Relaxed structures from a DFT study of an ordered monolayer of the sulfonic acid C4H10O3S (R-SO3H → RSO3* + H*, R = butyl, H* on a surface anion) on bare α-Al2O3(0001)

They can include metastable forms, forms that only their symmetry keeps from distorting, and reference structures, such as a clean host or a free molecule. Many lattices were held, and may come from another functional. Learned potentials proposed many of the starting structures, and made any amorphous part.

A free molecule (4 C, 10 H, 3 O and 1 S atoms), relaxed in rev-vdW-DF2:
18
pbc="F F F"
O -0.528 0.29 -3.602
S 0.561 0.1 -2.405
O 1.362 1.288 -2.402
O 1.148 -1.208 -2.564
C -0.5 0.111 -0.962
C 0.323 0.004 0.32
C -0.567 0.031 1.566
C 0.244 -0.086 2.856
H -0.652 -0.581 -4.032
H -1.193 -0.736 -1.079
H -1.068 1.054 -1.011
H 0.91 -0.93 0.3
H 1.045 0.837 0.36
H -1.299 -0.794 1.51
H -1.153 0.967 1.575
H 0.81 -1.03 2.885
H 0.966 0.741 2.944
H -0.408 -0.057 3.741

A free molecule (4 C, 10 H, 3 O and 1 S atoms), relaxed in rev-vdW-DF2:
18
pbc="F F F"
O -1.331 0.491 -2.594
S -0.008 -0.46 -2.517
O -0.485 -1.804 -2.374
O 0.857 -0.074 -3.604
C 0.717 0.069 -0.967
C -0.176 -0.186 0.242
C 0.503 0.248 1.544
C -0.378 -0.003 2.767
H -1.163 1.166 -3.284
H 1.659 -0.501 -0.91
H 0.965 1.134 -1.096
H -1.127 0.36 0.119
H -0.427 -1.258 0.287
H 0.762 1.32 1.484
H 1.459 -0.295 1.655
H 0.124 0.311 3.694
H -0.626 -1.071 2.863
H -1.325 0.554 2.692

A free molecule (4 C, 10 H, 3 O and 1 S atoms), relaxed in rev-vdW-DF2:
18
pbc="F F F"
O -0.992 -0.927 -2.694
S 0.118 0.263 -2.576
O -0.602 1.513 -2.542
O 1.113 -0.005 -3.572
C 0.821 -0.082 -0.966
C -0.156 0.102 0.189
C 0.516 -0.137 1.544
C -0.451 0.052 2.711
H -1.876 -0.507 -2.648
H 1.217 -1.107 -1.031
H 1.674 0.614 -0.9
H -0.574 1.121 0.153
H -1 -0.599 0.071
H 1.371 0.554 1.653
H 0.938 -1.158 1.57
H -1.302 -0.645 2.637
H -0.858 1.075 2.725
H 0.044 -0.126 3.676

A slab (8 Al, 4 C, 10 H, 15 O and 1 S atoms), relaxed in rev-vdW-DF2 with the first 5 atoms held:
38
Lattice="4.4914 -1.5559 0 -0.8983 4.6676 0 0 0 36" pbc="T T F"
Al 0.001 0 1
O 2.917 -0.966 1.137
O 1.299 1.069 1.137
O 3.871 1.453 1.137
Al 0.899 2.593 2.002
Al 2.696 0.52 2.302
O -0.217 1.623 3.302
O 2.297 2.116 3.288
O 0.619 4.047 3.304
Al 3.591 3.106 4.182
Al 0.894 2.603 4.642
O 1.14 0.983 5.497
O 3.849 1.686 5.5
O 2.229 3.583 5.507
Al 2.713 0.483 6.418
Al 0.05 0.089 6.79
O 1.564 -0.421 7.61
O 4.102 0.093 7.646
O 2.42 2.125 7.795
H 2.804 1.586 8.525
Al 0.769 2.694 8.468
O 1.226 1.294 9.872
O -0.17 3.515 9.971
S 0.453 0.215 10.526
O 3.52 -1.073 10.603
H 2.153 -0.203 12.048
C 1.11 0.122 12.182
H 1.555 2.214 12.375
H -0.357 3.98 12.669
C 1.015 1.437 12.941
H -0.041 1.76 13.001
H 2.641 0.937 14.275
C 1.597 1.295 14.351
H 2.129 3.387 14.643
H 1.048 0.51 14.899
C 1.565 2.591 15.154
H 0.531 2.95 15.286
H 2.002 2.455 16.156

A slab (8 Al, 4 C, 10 H, 15 O and 1 S atoms), relaxed in rev-vdW-DF2 with the first 5 atoms held:
38
Lattice="4.4914 -1.5559 0 -0.8983 4.6676 0 0 0 36" pbc="T T F"
Al 0.001 0 1
O 2.917 -0.966 1.137
O 1.299 1.069 1.137
O 3.871 1.453 1.137
Al 0.899 2.593 2.002
Al 2.695 0.519 2.303
O -0.218 1.625 3.301
O 2.299 2.111 3.302
O 0.613 4.042 3.289
Al 0.008 0.003 4.181
Al 0.895 2.584 4.645
O 3.08 -1.057 5.491
O 1.106 0.934 5.496
O -0.619 3.244 5.517
Al 2.714 0.546 6.422
Al 3.495 3.108 6.785
O 4.082 -0.011 7.643
O 2.339 1.96 7.638
O 1.506 -0.512 7.751
H 1.786 0.123 8.453
Al 0.845 2.449 8.506
O 0.82 0.956 10
O -0.565 3.211 9.988
O 2.055 3.286 9.961
S 3.448 2.993 10.353
C 3.393 2.965 12.138
H 2.972 -0.012 12.268
H 2.675 2.159 12.359
H -0.097 4.196 12.464
H 0.167 1.919 12.631
C 3.869 -0.394 12.785
C 3.588 -0.593 14.279
H 1.887 3.323 14.393
H 2.285 1.127 14.571
H -0.012 0.526 14.764
C 3.192 0.683 15.011
H -0.5 2.995 14.955
H 2.988 0.49 16.076

A slab (8 Al, 4 C, 10 H, 15 O and 1 S atoms), relaxed in rev-vdW-DF2 with the first 5 atoms held:
38
Lattice="4.4914 -1.5559 0 -0.8983 4.6676 0 0 0 36" pbc="T T F"
Al 0.001 0 1
O 2.917 -0.966 1.137
O 1.299 1.069 1.137
O 3.871 1.453 1.137
Al 0.899 2.593 2.002
Al 2.697 0.518 2.301
O -0.213 1.619 3.289
O 2.296 2.111 3.304
O 0.618 4.048 3.306
Al 4.488 -1.553 4.186
Al 0.906 2.594 4.637
O 3.13 -1.067 5.506
O 1.087 0.963 5.525
O 3.869 1.631 5.49
Al 2.664 0.512 6.436
Al -0.856 4.594 6.793
O 1.595 -0.502 7.603
O 2.493 1.954 7.626
O 4.163 -0.061 7.849
Al 1.04 2.601 8.296
H 3.598 -0.054 8.703
O 1.102 2.753 10.068
O 2.937 0.328 10.177
S 1.965 -0.571 10.796
O 0.616 -0.067 10.915
H 2.669 3.294 12.272
C 1.65 3.677 12.426
H 0.696 1.757 12.561
H 2.602 -0.02 12.949
C 0.762 2.682 13.157
H -0.264 3.085 13.234
H 2.348 2.01 14.463
C 1.313 2.385 14.556
H 0.406 0.42 14.792
H 1.383 3.325 15.131
C 0.478 1.375 15.334
H 3.943 0.191 15.491
H 0.913 1.169 16.325

A slab (24 Al, 8 C, 20 H, 42 O and 2 S atoms), relaxed in rev-vdW-DF2 with the first 15 atoms held:
96
Lattice="1.7966 12.4468 0 -4.4914 1.5559 0 0 0 36" pbc="T T F"
Al -4.49 1.556 1
Al -0.897 4.668 1
Al -1.796 9.335 1
O -1.574 0.59 1.137
O -3.192 2.625 1.137
O -0.621 3.009 1.137
O -2.472 5.258 1.137
O 0.401 5.737 1.137
O -1.519 7.677 1.137
O 1.121 8.369 1.137
O -0.498 10.404 1.137
O -2.417 12.344 1.137
Al -3.592 4.149 2.002
Al 0.001 7.261 2.002
Al -0.897 11.929 2.002
Al -1.797 2.08 2.295
Al -2.693 6.738 2.314
Al 0.899 9.852 2.293
O -0.22 1.636 3.285
O -2.185 3.675 3.303
O -3.871 5.603 3.308
O -1.106 6.288 3.321
O -3.092 8.336 3.323
O -0.273 8.716 3.32
O -2.016 10.944 3.288
O 0.492 11.439 3.282
O -1.194 13.379 3.271
Al -0.014 0.015 4.148
Al -0.888 4.66 4.212
Al -1.795 9.334 4.204
Al -3.585 4.146 4.647
Al -0.911 11.948 4.599
Al 0.012 7.244 4.663
O -3.358 2.487 5.447
O -2.443 12.513 5.449
O 0.409 12.908 5.44
O -0.602 3.233 5.543
O -2.294 5.158 5.533
O -1.502 7.912 5.513
O -0.76 10.335 5.525
O 0.243 5.602 5.558
O -3.165 9.844 5.557
Al 0.793 9.892 6.32
Al -1.794 2.048 6.469
Al -2.628 6.772 6.48
Al -2.657 13.941 6.703
Al -0.944 4.641 6.832
Al -1.773 9.339 6.889
O -2.961 1.091 7.594
O -0.428 1.444 7.553
O -0.166 8.892 7.629
O 0.753 11.239 7.609
O -2.061 3.526 7.693
O -1.272 6.194 7.672
O -2.93 8.216 7.695
O -3.894 5.658 7.896
Al -0.008 7.258 8.232
O -1.892 10.871 8.161
Al -3.642 3.866 8.295
Al -0.539 12.128 8.344
H -2.769 11.154 8.51
H -3.769 6.186 8.749
O 0.147 12.784 9.936
O -4.026 3.301 10.008
O -0.01 7.348 10.041
O -3.64 6.623 10.337
S -0.483 0.823 10.752
H -1.858 8.779 10.775
S 0.503 6.305 11.046
H -1.739 2.678 11.393
O -2.467 13.733 11.366
C -2.489 8.602 11.661
H 1.26 9.079 11.841
C -1.197 1.908 11.966
O -0.431 6.154 12.139
H -0.771 10.736 12.232
H -3.926 4.672 12.272
H -2.006 7.811 12.256
H -1.936 1.292 12.504
C -2.745 9.869 12.472
C -0.126 2.505 12.877
C -1.445 10.434 13.055
H -4.03 3.248 13.34
H 1.046 8.08 13.293
H -1.357 4.168 13.495
H -2.204 12.439 13.453
H -0.918 9.634 13.606
C -0.749 3.38 13.969
C -1.695 11.621 13.986
H -3.503 6.215 14.235
H -0.749 12.012 14.397
H -1.43 2.769 14.59
C 0.322 4.028 14.845
H -2.328 11.325 14.839
H -3.549 4.825 15.35
H -0.129 4.667 15.62

A slab (24 Al, 8 C, 20 H, 42 O and 2 S atoms), relaxed in rev-vdW-DF2 with the first 15 atoms held:
96
Lattice="1.7966 12.4468 0 -4.4914 1.5559 0 0 0 36" pbc="T T F"
Al -4.49 1.556 1
Al -0.897 4.668 1
Al -1.796 9.335 1
O -1.574 0.59 1.137
O -3.192 2.625 1.137
O -0.621 3.009 1.137
O -2.472 5.258 1.137
O 0.401 5.737 1.137
O -1.519 7.677 1.137
O 1.121 8.369 1.137
O -0.498 10.404 1.137
O -2.417 12.344 1.137
Al -3.592 4.149 2.002
Al 0.001 7.261 2.002
Al -0.897 11.929 2.002
Al -1.797 2.08 2.294
Al -2.692 6.737 2.313
Al 0.899 9.853 2.297
O -0.223 1.636 3.278
O -2.184 3.674 3.298
O -3.87 5.604 3.303
O -1.1 6.29 3.317
O -3.089 8.336 3.325
O -0.271 8.717 3.323
O -2.016 10.943 3.293
O 0.49 11.439 3.285
O -1.197 13.375 3.273
Al -0.015 0.02 4.146
Al -0.886 4.659 4.208
Al -1.793 9.333 4.205
Al -3.579 4.146 4.647
Al -0.919 11.95 4.606
Al 0.015 7.239 4.663
O -3.372 2.485 5.431
O 0.407 12.912 5.444
O -0.594 3.227 5.534
O -2.281 5.168 5.507
O -1.498 7.909 5.517
O -0.759 10.336 5.538
O -2.458 12.51 5.457
O 0.249 5.598 5.559
O -3.167 9.839 5.564
Al 0.795 9.89 6.337
Al -1.797 2.062 6.459
Al -2.626 6.751 6.478
Al -2.678 13.957 6.703
Al -0.936 4.63 6.827
Al -1.776 9.318 6.877
O -2.965 1.084 7.535
O -0.434 1.434 7.6
O -2.104 3.542 7.61
O -0.169 8.888 7.646
O 0.735 11.254 7.649
O -1.267 6.183 7.674
O -2.926 8.199 7.696
O -3.887 5.632 7.907
O -1.933 10.855 8.139
Al -0.002 7.242 8.227
Al -0.606 12.124 8.316
Al -3.641 3.817 8.395
H -2.815 11.093 8.509
H -3.744 6.178 8.736
O -3.143 2.691 9.896
O -0.677 2.575 10.003
O 0.035 7.326 10.044
O -0.255 12.909 10.006
S -1.942 1.946 10.348
O -3.492 6.641 10.369
H -1.791 8.908 10.73
S 0.616 6.322 11.049
C -2.397 8.698 11.626
H 1.252 9.132 11.794
C -2.086 1.991 12.121
H -3.038 3.931 12.092
O -0.281 6.175 12.179
H -1.866 7.936 12.22
H -1.291 4.001 12.33
H -0.822 10.97 12.301
H -2.98 1.394 12.358
C -2.732 9.946 12.439
H -1.194 1.471 12.511
C -2.196 3.437 12.608
C -1.5 10.584 13.085
H 1.04 8.113 13.229
H -2.504 12.47 13.542
H -0.931 9.81 13.632
C -1.889 11.705 14.049
C -2.414 3.516 14.122
H -3.427 5.449 14.086
H -1.673 5.552 14.334
H -3.312 2.931 14.4
H -1.007 12.206 14.478
H -1.562 3.043 14.646
C -2.57 4.966 14.585
H -2.491 11.311 14.884
H -2.732 5.023 15.672

A slab (24 Al, 8 C, 20 H, 42 O and 2 S atoms), relaxed in rev-vdW-DF2 with the first 15 atoms held:
96
Lattice="2.6948 7.7793 0 -5.3896 6.2234 0 0 0 36" pbc="T T F"
Al -0.897 4.668 1
Al -5.389 6.224 1
Al -1.796 9.335 1
O -0.621 3.009 1.137
O -2.472 5.258 1.137
O 0.401 5.737 1.137
O -4.091 7.293 1.137
O -1.519 7.677 1.137
O 1.121 8.369 1.137
O -3.37 9.925 1.137
O -0.498 10.404 1.137
O -2.417 12.344 1.137
Al 0.899 2.594 2.002
Al -3.592 4.149 2.002
Al 0.001 7.261 2.002
Al -1.794 2.078 2.301
Al 1.795 5.188 2.302
Al -2.692 6.739 2.304
O -0.216 1.609 3.318
O -2.19 3.679 3.287
O 0.614 4.043 3.287
O -3.884 5.607 3.322
O -1.111 6.291 3.29
O 1.4 6.79 3.313
O -3.098 8.32 3.288
O -0.269 8.714 3.299
O -2.019 10.966 3.286
Al -0.893 4.673 4.188
Al 2.686 7.775 4.226
Al -1.796 9.329 4.154
Al -3.588 4.179 4.632
Al -4.49 8.781 4.628
Al -0.004 7.273 4.652
O -3.175 9.785 5.432
O -0.689 10.313 5.434
O -0.604 3.215 5.48
O -2.279 5.167 5.506
O 0.24 5.647 5.492
O -1.525 7.888 5.486
O -2.455 12.569 5.538
O -4.284 7.18 5.598
O 1.335 8.262 5.594
Al -3.582 11.315 6.342
Al -1.831 2.141 6.382
Al -2.689 6.723 6.569
Al -1.78 9.339 6.728
Al -0.874 4.704 6.808
Al -5.348 6.206 6.877
O -1.973 3.544 7.613
O 0.686 4.3 7.584
O -0.213 8.978 7.567
O -2.223 10.903 7.565
O -1.275 6.224 7.681
O -2.86 8.243 7.69
O -3.872 5.67 7.775
O -0.216 1.6 7.883
O 1.461 6.891 8.036
Al -0.845 11.762 8.199
Al -0.269 7.438 8.348
Al -4.272 9.016 8.308
H -0.805 1.536 8.68
H 1.808 6.304 8.76
O -0.821 10.725 9.856
O -0.651 8.195 10.029
O -4.201 9.393 10.09
O -1.372 1.818 10.369
O -0.569 4.911 10.397
O 1.818 5.533 10.437
S -0.126 9.555 10.459
S 0.793 4.521 10.703
H -1.633 9.196 12.203
C -0.619 9.624 12.172
H -1.346 11.649 12.23
H -2.296 3.739 12.457
C 0.862 4.15 12.456
H 0.133 3.338 12.612
H 0.068 8.934 12.69
H -3.52 9.985 12.668
C -0.565 11.047 12.724
H -0.428 5.805 12.954
H 1.302 6.17 13.063
C 0.545 5.395 13.28
C -0.756 11.067 14.243
H -4.403 5.245 14.366
H -2.637 5.288 14.545
H -1.674 10.508 14.506
H 0.078 10.526 14.727
C -3.541 4.71 14.796
C 0.511 5.111 14.784
H -0.266 4.354 14.997
H 1.47 4.661 15.098
H -0.718 6.832 15.322
H 1.033 7.126 15.431
C 0.245 6.374 15.603
H -3.652 4.713 15.891
H 0.215 6.16 16.681

A slab (16 Al, 4 C, 10 H, 27 O and 1 S atoms), relaxed in rev-vdW-DF2 with the first 10 atoms held:
58
Lattice="2.6948 7.7793 0 -4.4914 1.5559 0 0 0 36" pbc="T T F"
Al -4.49 1.556 1
Al -0.897 4.668 1
O -1.574 0.59 1.137
O -3.192 2.625 1.137
O -0.621 3.009 1.137
O -2.472 5.258 1.137
O 0.401 5.737 1.137
O -1.519 7.677 1.137
Al -3.592 4.149 2.002
Al 0.001 7.261 2.002
Al -1.796 2.075 2.302
Al -2.693 6.742 2.3
O -0.212 1.625 3.295
O -2.191 3.672 3.305
O 0.62 4.047 3.312
O -1.114 6.285 3.296
O 1.398 6.776 3.298
O -0.285 8.714 3.293
Al 0 0.003 4.186
Al -0.899 4.67 4.189
Al -3.589 4.142 4.637
Al 0.009 7.27 4.628
O -1.371 0.479 5.481
O -3.355 2.515 5.507
O -0.62 3.212 5.52
O -2.281 5.16 5.537
O 0.185 5.637 5.526
O -1.515 7.864 5.489
Al 1.765 5.213 6.436
Al -1.787 2.043 6.511
Al -0.878 4.627 6.792
Al -1.763 9.304 6.774
O -2.941 1.103 7.649
O 1.599 6.638 7.627
O -0.39 1.488 7.67
O -2.007 3.575 7.732
O 0.67 4.228 7.671
O -1.222 6.216 7.789
Al 0.882 2.563 8.052
Al 0.164 7.329 8.27
H -1.752 6.122 8.638
H -0.631 2.604 9.783
H 2.596 7.796 10.003
H -3.289 4.323 10.102
O 0.228 7.219 10.068
O -1.997 6.273 10.358
H -2.916 1.874 10.479
C 0.169 2.708 10.539
C -3.944 1.776 10.87
H 0.05 3.692 11.016
S -0.848 6.814 11.091
C 0.14 1.54 11.528
C -1.309 8.382 11.843
H -0.877 1.456 11.952
O -0.274 5.969 12.111
H 2.167 6.654 12.238
H -3.676 3.319 12.372
H -0.612 8.508 12.687

A slab (16 Al, 4 C, 10 H, 27 O and 1 S atoms), relaxed in rev-vdW-DF2 with the first 10 atoms held:
58
Lattice="2.6948 7.7793 0 -4.4914 1.5559 0 0 0 36" pbc="T T F"
Al -4.49 1.556 1
Al -0.897 4.668 1
O -1.574 0.59 1.137
O -3.192 2.625 1.137
O -0.621 3.009 1.137
O -2.472 5.258 1.137
O 0.401 5.737 1.137
O -1.519 7.677 1.137
Al -3.592 4.149 2.002
Al 0.001 7.261 2.002
Al -1.796 2.078 2.302
Al -2.692 6.738 2.302
O -0.217 1.633 3.287
O -2.191 3.68 3.309
O 0.626 4.053 3.329
O -1.111 6.277 3.303
O 1.396 6.768 3.291
O -0.289 8.71 3.279
Al -0.004 0.01 4.158
Al -0.901 4.662 4.224
Al 0.002 7.269 4.617
Al -3.585 4.145 4.653
O -3.337 2.497 5.457
O -0.607 3.242 5.523
O -1.526 7.844 5.468
O 1.324 8.238 5.45
O -2.263 5.17 5.576
O 0.159 5.652 5.564
Al 1.72 5.207 6.36
Al -1.768 2.067 6.475
Al -1.736 9.28 6.718
Al -0.844 4.642 6.92
O -0.386 1.467 7.545
O -2.929 1.114 7.6
O 1.672 6.569 7.63
O 0.749 4.157 7.718
O -1.998 3.566 7.75
Al -3.625 4.009 8.203
O -0.964 6.218 8.153
Al 0.383 7.479 8.346
H -1.842 6.447 8.537
O 1.117 8.171 9.912
O 0.443 1.907 9.968
S -0.365 0.842 10.67
H -1.689 3.327 10.819
H -0.787 5.706 10.792
O -1.36 9.062 11.114
H 0.716 3.812 11.505
C -0.481 5.578 11.843
C -1.327 3.187 11.851
H 0.387 6.232 12.018
C -1.03 1.704 12.095
C -0.142 4.116 12.126
H -1.934 1.132 12.349
H -2.169 3.47 12.507
H -1.31 5.937 12.476
H -0.271 1.558 12.88
H 0.174 3.997 13.18

A slab (16 Al, 4 C, 10 H, 27 O and 1 S atoms), relaxed in rev-vdW-DF2 with the first 10 atoms held:
58
Lattice="2.6948 7.7793 0 -4.4914 1.5559 0 0 0 36" pbc="T T F"
Al -4.49 1.556 1
Al -0.897 4.668 1
O -1.574 0.59 1.137
O -3.192 2.625 1.137
O -0.621 3.009 1.137
O -2.472 5.258 1.137
O 0.401 5.737 1.137
O -1.519 7.677 1.137
Al -3.592 4.149 2.002
Al 0.001 7.261 2.002
Al -1.794 2.071 2.3
Al 1.797 5.19 2.3
O -0.212 1.609 3.304
O -2.197 3.656 3.29
O 0.608 4.043 3.279
O -1.115 6.301 3.287
O 1.402 6.792 3.309
O -0.271 8.722 3.33
Al -0.904 4.678 4.157
Al 2.692 7.774 4.224
Al 0.899 2.601 4.616
Al 0.008 7.259 4.652
O -2.27 5.124 5.448
O -0.628 3.176 5.47
O 0.255 5.61 5.457
O -1.505 7.911 5.52
O -1.365 0.505 5.577
O -3.436 2.542 5.566
Al -1.875 2.097 6.36
Al -2.666 6.733 6.466
Al -0.836 4.609 6.72
Al -4.436 1.536 6.924
O -1.292 6.134 7.535
O -1.916 3.457 7.637
O 0.668 4.226 7.602
O -2.843 1.044 7.712
O 1.6 6.678 7.75
O -0.05 1.552 8.175
Al -0.033 7.117 8.184
Al -3.193 4.378 8.362
H -0.931 1.788 8.545
O -0.399 6.491 9.914
O -2.479 5.036 9.958
H 1.71 6.149 10.5
S -1.474 5.836 10.75
C -2.34 7.24 11.395
H -0.689 0.621 11.451
H -0.519 8.401 11.512
O -0.899 5.031 11.797
H 1.333 5.293 12.017
C -1.412 8.208 12.128
C -0.312 0.209 12.407
H -2.985 2.978 12.434
H 1.497 7.821 13.044
C -3.869 2.781 13.063
H -1.064 7.757 13.073
H 0.111 2.187 13.225
H -3.511 2.418 14.04
